Relaxed structures from a DFT study of the reaction N-AlMe(OiPr)* + NH3 + NH3 → N-Al(NH2)(OiPr)* + CH4 + NH3 (co-reactant's ligand exchange; following N-H* + AlMe2(OiPr) → N-AlMe(OiPr)* + CH4; the grafted Al is bonded to one N and one NH2 of the surface) on AlN(10-10), with one NH2 on each top Al and one H on each top N

They can include metastable forms and reference structures, such as a clean host or a free molecule. Learned potentials proposed many of the starting structures, and made any amorphous part.

A slab (Al49C3H44N61O), relaxed in r2SCAN+rVV10 with the first 72 atoms held:
158
Lattice="10.556 0 0 -4.6852 8.7729 0 0 0 32.5" pbc="T T F"
H 1.182 0.505 6
H 3.919 1.971 6
H 6.657 3.428 6
H -1.161 4.895 6
H 1.577 6.352 6
H 4.315 7.818 6
H 2.739 0.37 6.476
H 5.476 1.83 6.475
H 8.215 3.294 6.476
H 0.396 4.754 6.476
H 3.135 6.218 6.476
H 5.872 7.679 6.476
N 1.778 0.233 6.77
N 4.515 1.695 6.77
N 7.253 3.156 6.771
N -0.566 4.62 6.77
N 2.173 6.081 6.771
N 4.91 7.544 6.77
H 8.093 1.277 7.665
H 0.274 2.738 7.665
H 3.012 4.201 7.665
H 5.75 5.662 7.665
H -2.068 7.125 7.665
H 0.67 8.586 7.665
Al 1.391 0.721 8.49
Al 4.128 2.183 8.49
Al 6.866 3.645 8.49
Al -0.952 5.107 8.49
Al 1.786 6.569 8.49
Al 4.524 8.031 8.49
N 8.298 0.921 8.607
N 0.48 2.384 8.607
N 3.218 3.846 8.607
N 5.956 5.308 8.607
N -1.863 6.77 8.607
N 0.875 8.232 8.607
N 3.023 0.95 9.423
N 5.761 2.412 9.423
N -2.057 3.875 9.423
N 0.681 5.337 9.423
N 3.418 6.799 9.423
N -4.4 8.261 9.423
Al 6.633 0.752 9.457
Al 9.371 2.214 9.457
Al 1.553 3.676 9.457
Al 4.29 5.138 9.457
Al 7.028 6.6 9.457
Al -0.79 8.062 9.457
Al 0.003 0.001 11.213
N 6.924 0.212 11.232
Al 2.741 1.463 11.213
N -0.894 1.674 11.232
Al 5.479 2.925 11.213
N 1.843 3.136 11.232
Al -2.339 4.387 11.213
N 4.581 4.598 11.232
Al 0.398 5.849 11.213
N -3.237 6.06 11.232
Al 3.136 7.311 11.213
N -0.499 7.522 11.232
Al 5.278 0.001 12.131
N 1.648 0.213 12.116
Al 8.016 1.463 12.131
N 4.386 1.676 12.116
Al 0.198 2.925 12.131
N 7.124 3.138 12.116
Al 2.936 4.387 12.131
N -0.694 4.6 12.116
Al 5.673 5.849 12.131
N 2.043 6.062 12.116
Al -2.145 7.311 12.131
N 4.781 7.524 12.116
Al 1.372 0.735 13.908
N 8.296 0.943 13.919
Al 4.109 2.193 13.908
N 0.475 2.408 13.918
Al 6.844 3.657 13.907
N 3.213 3.867 13.92
Al -0.972 5.117 13.91
N 5.95 5.331 13.916
Al 1.766 6.579 13.906
N -1.868 6.79 13.919
Al 4.505 8.042 13.909
N 0.87 8.253 13.917
Al 6.646 0.734 14.811
N 3.015 0.946 14.809
Al -1.169 2.196 14.819
N 5.755 2.407 14.805
Al 1.569 3.651 14.822
N -2.066 3.868 14.81
Al 4.308 5.114 14.818
N 0.679 5.33 14.812
Al 7.04 6.579 14.817
N 3.409 6.788 14.809
Al -0.779 8.044 14.812
N -4.403 8.257 14.808
Al 0.003 0.036 16.584
N 6.92 0.205 16.597
Al 2.763 1.495 16.601
N -0.884 1.685 16.607
Al 5.448 2.925 16.597
N 1.838 3.136 16.614
Al 8.185 4.405 16.587
N 4.589 4.6 16.604
Al 0.391 5.867 16.589
N 7.304 6.059 16.605
Al 3.123 7.328 16.584
N -0.497 7.519 16.6
N 1.672 0.199 17.432
N 7.131 3.104 17.428
N -0.702 4.596 17.427
N 4.79 7.529 17.415
Al 5.259 0.031 17.462
Al 8.037 1.429 17.523
N 4.385 1.689 17.481
Al 0.199 2.93 17.543
Al 2.975 4.328 17.528
Al 5.66 5.852 17.538
N 2.067 6.02 17.465
Al -2.139 7.28 17.518
H 1.594 0.463 18.421
H 6.946 3.316 18.416
H -0.851 4.963 18.375
H 1.899 6.348 18.419
H 4.551 7.857 18.36
N 8.286 0.854 19.246
N 0.426 2.697 19.334
N 3.276 3.673 19.266
N 5.697 5.487 19.309
N -1.896 6.747 19.258
N 0.586 8.63 19.31
Al 4.292 1.871 19.415
H -2.602 6.067 19.528
H 9.195 1.099 19.626
H 2.349 3.556 19.685
H 5.821 4.568 19.714
H 0.055 7.841 19.672
H 0.922 1.929 19.77
H 3.787 4.379 19.794
H 1.486 8.64 19.777
H 7.602 1.261 19.878
H -1.986 7.498 19.934
H -0.287 3.027 19.97
H 5.789 6.197 20.021
O 5.792 2.556 20.11
N 2.942 1.128 20.447
H 3.193 0.328 21.013
H 7.495 4.373 21.009
H 2.44 1.757 21.063
H 8.178 2.782 21.376
C 6.023 2.839 21.478
C 7.391 3.493 21.645
H 5.256 3.551 21.838
H 6.705 0.865 22.033
H 4.964 1.11 22.252
C 5.941 1.584 22.341
H 7.55 3.798 22.681
H 6.112 1.83 23.392

A slab (Al49C3H44N61O), relaxed in r2SCAN+rVV10 with the first 72 atoms held:
158
Lattice="10.556 0 0 -4.6852 8.7729 0 0 0 32.5" pbc="T T F"
H 1.182 0.505 6
H 3.919 1.971 6
H 6.657 3.428 6
H -1.161 4.895 6
H 1.577 6.352 6
H 4.315 7.818 6
H 2.739 0.37 6.476
H 5.476 1.83 6.475
H 8.215 3.294 6.476
H 0.396 4.754 6.476
H 3.135 6.218 6.476
H 5.872 7.679 6.476
N 1.778 0.233 6.77
N 4.515 1.695 6.77
N 7.253 3.156 6.771
N -0.566 4.62 6.77
N 2.173 6.081 6.771
N 4.91 7.544 6.77
H 8.093 1.277 7.665
H 0.274 2.738 7.665
H 3.012 4.201 7.665
H 5.75 5.662 7.665
H -2.068 7.125 7.665
H 0.67 8.586 7.665
Al 1.391 0.721 8.49
Al 4.128 2.183 8.49
Al 6.866 3.645 8.49
Al -0.952 5.107 8.49
Al 1.786 6.569 8.49
Al 4.524 8.031 8.49
N 8.298 0.921 8.607
N 0.48 2.384 8.607
N 3.218 3.846 8.607
N 5.956 5.308 8.607
N -1.863 6.77 8.607
N 0.875 8.232 8.607
N 3.023 0.95 9.423
N 5.761 2.412 9.423
N -2.057 3.875 9.423
N 0.681 5.337 9.423
N 3.418 6.799 9.423
N -4.4 8.261 9.423
Al 6.633 0.752 9.457
Al 9.371 2.214 9.457
Al 1.553 3.676 9.457
Al 4.29 5.138 9.457
Al 7.028 6.6 9.457
Al -0.79 8.062 9.457
Al 0.003 0.001 11.213
N 6.924 0.212 11.232
Al 2.741 1.463 11.213
N -0.894 1.674 11.232
Al 5.479 2.925 11.213
N 1.843 3.136 11.232
Al -2.339 4.387 11.213
N 4.581 4.598 11.232
Al 0.398 5.849 11.213
N -3.237 6.06 11.232
Al 3.136 7.311 11.213
N -0.499 7.522 11.232
Al 5.278 0.001 12.131
N 1.648 0.213 12.116
Al 8.016 1.463 12.131
N 4.386 1.676 12.116
Al 0.198 2.925 12.131
N 7.124 3.138 12.116
Al 2.936 4.387 12.131
N -0.694 4.6 12.116
Al 5.673 5.849 12.131
N 2.043 6.062 12.116
Al -2.145 7.311 12.131
N 4.781 7.524 12.116
Al 1.376 0.734 13.908
N 8.293 0.944 13.921
Al 4.108 2.193 13.91
N 0.476 2.405 13.917
Al 6.842 3.653 13.909
N 3.215 3.866 13.92
Al -0.975 5.117 13.906
N 5.953 5.329 13.917
Al 1.766 6.578 13.901
N -1.866 6.793 13.921
Al 4.505 8.044 13.904
N 0.871 8.253 13.918
Al 6.644 0.733 14.818
N 3.02 0.948 14.819
Al -1.169 2.197 14.819
N 5.749 2.405 14.817
Al 1.569 3.647 14.818
N 8.485 3.867 14.805
Al 4.313 5.112 14.817
N 0.676 5.325 14.798
Al -3.515 6.581 14.818
N 3.413 6.786 14.796
Al -0.775 8.047 14.82
N -4.402 8.258 14.8
Al 0 0.033 16.574
N 6.92 0.219 16.605
Al 2.77 1.474 16.617
N -0.877 1.687 16.607
Al 5.451 2.907 16.612
N 1.854 3.123 16.61
Al 8.186 4.407 16.582
N 4.593 4.589 16.611
Al 0.382 5.88 16.566
N 7.303 6.061 16.608
Al 3.118 7.339 16.563
N -0.497 7.537 16.608
N 1.662 0.181 17.433
N 7.135 3.109 17.437
N -0.693 4.586 17.394
N 2.056 6.035 17.411
N 4.783 7.525 17.392
Al 8.044 1.435 17.527
Al 0.211 2.932 17.539
Al 2.943 4.379 17.479
Al 5.66 5.859 17.536
Al -2.128 7.271 17.53
Al 0.604 8.772 17.546
N 4.388 1.674 17.557
H -0.885 4.961 18.331
H 1.823 6.402 18.345
H 4.551 7.878 18.333
H 1.554 0.467 18.412
H 6.951 3.324 18.423
N 8.412 0.866 19.231
N 0.995 8.144 19.231
N 0.482 2.72 19.326
N 3.23 3.864 19.27
N 5.7 5.582 19.33
N -1.808 6.778 19.252
Al 4.153 2.173 19.375
H 1.951 8.297 19.536
H 9.315 1.177 19.576
H 2.307 3.792 19.707
H 3.793 4.598 19.709
H -0.891 6.756 19.675
H 1.118 2.056 19.76
H 5.931 4.714 19.797
H -2.481 6.264 19.802
H 7.731 1.085 19.945
H -0.201 3.027 20.004
H 5.783 6.354 19.977
H 0.397 8.348 20.022
H 2.94 0.048 20.075
O 5.69 2.637 20.091
N 3.007 1.05 20.24
H 8.147 3.058 20.773
H 2.727 1.222 21.196
C 6.153 2.528 21.42
H 7.252 4.391 21.519
H 6.363 1.466 21.641
C 7.45 3.317 21.572
H 4.866 4.067 22.21
H 4.205 2.429 22.372
C 5.117 3.024 22.423
H 7.925 3.107 22.532
H 5.502 2.966 23.444

A slab (Al49C3H44N61O), relaxed in r2SCAN+rVV10 with the first 72 atoms held:
158
Lattice="10.556 0 0 -4.6852 8.7729 0 0 0 32.5" pbc="T T F"
H 1.182 0.505 6
H 3.92 1.971 6
H 6.657 3.428 6
H -1.161 4.895 6
H 1.577 6.352 6
H 4.315 7.818 6
H 2.739 0.37 6.476
H 5.476 1.83 6.475
H 8.215 3.294 6.476
H 0.396 4.754 6.476
H 3.135 6.218 6.476
H 5.872 7.679 6.476
N 1.778 0.233 6.77
N 4.515 1.695 6.77
N 7.253 3.156 6.77
N -0.566 4.62 6.77
N 2.173 6.081 6.771
N 4.91 7.544 6.77
H 8.093 1.277 7.665
H 0.274 2.738 7.665
H 3.012 4.201 7.665
H 5.75 5.662 7.665
H -2.068 7.125 7.665
H 0.67 8.586 7.665
Al 1.391 0.721 8.49
Al 4.128 2.183 8.49
Al 6.866 3.645 8.49
Al -0.952 5.107 8.49
Al 1.786 6.569 8.49
Al 4.524 8.031 8.49
N 8.298 0.921 8.608
N 0.48 2.384 8.607
N 3.218 3.846 8.607
N 5.956 5.308 8.607
N -1.863 6.77 8.607
N 0.875 8.232 8.607
N 3.023 0.95 9.423
N 5.761 2.412 9.423
N -2.057 3.875 9.423
N 0.681 5.337 9.423
N 3.418 6.799 9.423
N -4.4 8.261 9.423
Al 6.633 0.752 9.457
Al 9.371 2.214 9.457
Al 1.553 3.676 9.457
Al 4.29 5.138 9.457
Al 7.028 6.6 9.457
Al -0.79 8.062 9.457
Al 0.003 0.001 11.213
N 6.924 0.212 11.232
Al 2.741 1.463 11.213
N -0.894 1.674 11.232
Al 5.479 2.925 11.213
N 1.844 3.136 11.232
Al -2.339 4.387 11.213
N 4.581 4.598 11.232
Al 0.398 5.849 11.213
N -3.237 6.06 11.232
Al 3.136 7.311 11.213
N -0.499 7.522 11.232
Al 5.278 0.001 12.131
N 1.648 0.214 12.116
Al 8.016 1.463 12.131
N 4.386 1.676 12.116
Al 0.198 2.925 12.131
N 7.124 3.138 12.116
Al 2.936 4.387 12.131
N -0.694 4.6 12.116
Al 5.673 5.849 12.131
N 2.043 6.062 12.116
Al -2.145 7.311 12.131
N 4.781 7.524 12.116
Al 1.375 0.735 13.91
N 8.293 0.945 13.921
Al 4.108 2.193 13.91
N 0.476 2.405 13.917
Al 6.841 3.654 13.909
N 3.214 3.867 13.921
Al -0.975 5.117 13.906
N 5.952 5.33 13.917
Al 1.765 6.579 13.902
N -1.867 6.793 13.921
Al 4.505 8.044 13.905
N 0.871 8.253 13.918
Al 6.644 0.734 14.818
N 3.019 0.949 14.82
Al -1.169 2.197 14.819
N 5.749 2.406 14.818
Al 1.568 3.647 14.819
N 8.485 3.867 14.806
Al 4.312 5.113 14.818
N 0.676 5.326 14.798
Al -3.515 6.582 14.818
N 3.413 6.787 14.797
Al -0.775 8.048 14.82
N -4.403 8.258 14.802
Al -0.001 0.033 16.576
N 6.919 0.22 16.604
Al 2.77 1.475 16.619
N -0.878 1.687 16.607
Al 5.451 2.909 16.614
N 1.853 3.124 16.611
Al 8.185 4.409 16.582
N 4.591 4.59 16.612
Al 0.381 5.88 16.566
N 7.303 6.063 16.608
Al 3.118 7.341 16.565
N -0.498 7.537 16.608
N 1.661 0.183 17.436
N 7.133 3.112 17.438
N -0.693 4.587 17.394
N 2.055 6.037 17.41
N 4.783 7.526 17.398
Al 8.043 1.437 17.525
Al 0.21 2.933 17.541
Al 2.941 4.381 17.478
Al 5.661 5.859 17.537
Al -2.128 7.272 17.531
Al 0.604 8.77 17.547
N 4.389 1.674 17.559
H -0.886 4.964 18.33
H 1.818 6.404 18.345
H 4.549 7.877 18.338
H 1.549 0.468 18.414
H 6.961 3.329 18.426
N 8.383 0.873 19.235
N -1.806 6.774 19.25
N 0.995 8.134 19.229
N 0.474 2.721 19.329
N 3.227 3.865 19.268
N 5.712 5.572 19.328
Al 4.152 2.174 19.376
H 1.95 8.297 19.533
H 9.278 1.186 19.599
H 2.304 3.792 19.706
H 3.788 4.599 19.709
H -0.892 6.761 19.679
H 1.105 2.059 19.774
H 5.942 4.7 19.789
H -2.485 6.275 19.805
H 7.678 1.125 19.916
H -0.22 3.028 19.997
H 5.786 6.338 19.984
H 0.397 8.351 20.017
H 2.941 0.051 20.073
O 5.687 2.619 20.118
N 3.011 1.051 20.249
H 2.777 1.203 21.222
H 8.114 2.703 21.17
C 5.972 2.605 21.505
H 7.349 4.271 21.46
C 7.347 3.216 21.751
H 5.987 1.559 21.855
H 4.895 4.412 22.006
H 3.92 2.942 22.154
C 4.917 3.361 22.308
H 7.614 3.156 22.808
H 5.137 3.316 23.377

A slab (Al49C3H44N61O), relaxed in r2SCAN+rVV10 with the first 72 atoms held:
158
Lattice="10.556 0 0 -4.6852 8.7729 0 0 0 32.5" pbc="T T F"
H 1.182 0.505 6
H 3.919 1.971 6
H 6.657 3.428 6
H -1.161 4.895 6
H 1.577 6.352 6
H 4.315 7.818 6
H 2.739 0.37 6.476
H 5.476 1.83 6.475
H 8.215 3.294 6.476
H 0.396 4.754 6.476
H 3.135 6.218 6.476
H 5.872 7.679 6.476
N 1.778 0.233 6.77
N 4.515 1.695 6.77
N 7.253 3.156 6.771
N -0.566 4.62 6.77
N 2.173 6.081 6.771
N 4.91 7.544 6.77
H 8.093 1.277 7.665
H 0.274 2.738 7.665
H 3.012 4.201 7.665
H 5.75 5.662 7.665
H -2.068 7.125 7.665
H 0.67 8.586 7.665
Al 1.391 0.721 8.49
Al 4.128 2.183 8.49
Al 6.866 3.645 8.49
Al -0.952 5.107 8.49
Al 1.786 6.569 8.49
Al 4.524 8.031 8.49
N 8.298 0.921 8.607
N 0.48 2.384 8.607
N 3.218 3.846 8.607
N 5.956 5.308 8.607
N -1.863 6.77 8.607
N 0.875 8.232 8.607
N 3.023 0.95 9.423
N 5.761 2.412 9.423
N -2.057 3.875 9.423
N 0.681 5.337 9.423
N 3.418 6.799 9.423
N -4.4 8.261 9.423
Al 6.633 0.752 9.457
Al 9.371 2.214 9.457
Al 1.553 3.676 9.457
Al 4.29 5.138 9.457
Al 7.028 6.6 9.457
Al -0.79 8.062 9.457
Al 0.003 0.001 11.213
N 6.924 0.212 11.232
Al 2.741 1.463 11.213
N -0.894 1.674 11.232
Al 5.479 2.925 11.213
N 1.843 3.136 11.232
Al -2.339 4.387 11.213
N 4.581 4.598 11.232
Al 0.398 5.849 11.213
N -3.237 6.06 11.232
Al 3.136 7.311 11.213
N -0.499 7.522 11.232
Al 5.278 0.001 12.131
N 1.648 0.213 12.116
Al 8.016 1.463 12.131
N 4.386 1.676 12.116
Al 0.198 2.925 12.131
N 7.124 3.138 12.116
Al 2.936 4.387 12.131
N -0.694 4.6 12.116
Al 5.673 5.849 12.131
N 2.043 6.062 12.116
Al -2.145 7.311 12.131
N 4.781 7.524 12.116
Al 1.37 0.732 13.906
N 8.291 0.938 13.92
Al 4.114 2.186 13.913
N 0.469 2.404 13.917
Al 6.845 3.659 13.902
N 3.216 3.864 13.919
Al -0.969 5.122 13.906
N 5.953 5.335 13.918
Al 1.768 6.583 13.905
N -1.867 6.792 13.924
Al 4.501 8.04 13.909
N 0.87 8.254 13.921
Al 6.64 0.735 14.829
N 3.002 0.941 14.796
Al 9.378 2.19 14.808
N 5.768 2.416 14.792
Al 1.571 3.647 14.806
N -2.062 3.869 14.803
Al 4.312 5.112 14.817
N 0.683 5.327 14.806
Al -3.515 6.583 14.821
N 3.413 6.786 14.811
Al -0.777 8.052 14.827
N -4.408 8.257 14.815
Al -0.004 0.023 16.589
N 6.924 0.205 16.616
Al 2.799 1.477 16.606
N 9.657 1.678 16.61
Al 5.433 2.894 16.599
N 1.832 3.124 16.601
Al 8.191 4.419 16.565
N 4.586 4.595 16.606
Al 0.395 5.888 16.575
N 7.301 6.063 16.62
Al 3.116 7.331 16.586
N -0.499 7.52 16.613
N 1.66 0.201 17.448
N 4.395 1.674 17.425
N 7.141 3.126 17.426
N -0.69 4.596 17.411
N 4.788 7.512 17.436
Al 8.013 1.433 17.529
Al 0.188 2.937 17.453
Al 2.952 4.337 17.488
Al 5.656 5.832 17.54
N 2.068 6.011 17.454
Al -2.128 7.285 17.531
Al 5.238 0.059 17.558
H -0.896 5.01 18.333
H 1.592 0.465 18.434
H 6.969 3.394 18.395
H 1.912 6.411 18.388
H 4.601 7.887 18.375
H 3.763 2.844 18.998
N -1.899 6.664 19.248
N 8.284 0.89 19.264
N 0.302 2.617 19.341
N 3.172 3.662 19.254
N 5.662 5.461 19.339
N 0.88 8.165 19.258
H -0.033 1.671 19.54
H 0.34 7.351 19.529
H 7.593 0.202 19.562
H -2.73 6.212 19.62
H 3.806 4.321 19.717
H -0.418 3.203 19.765
H 6.042 4.659 19.822
H -1.587 7.327 19.947
H 5.436 0.063 20.009
H 8.386 1.538 20.035
H 5.605 6.217 20.009
Al 1.863 2.968 20.442
H -3.965 8.307 20.583
O 2.515 1.441 20.901
H 0.756 4.956 21.487
C -3.888 8.671 21.612
N 1.263 4.108 21.701
H 0.033 0.666 21.77
H -1.766 8.427 21.766
C 2.187 0.473 21.864
H -4.103 7.838 22.286
H 1.724 4.244 22.588
C 2.304 1.037 23.273
H 3.298 1.46 23.427
H 1.562 1.826 23.421
H 2.138 0.261 24.024
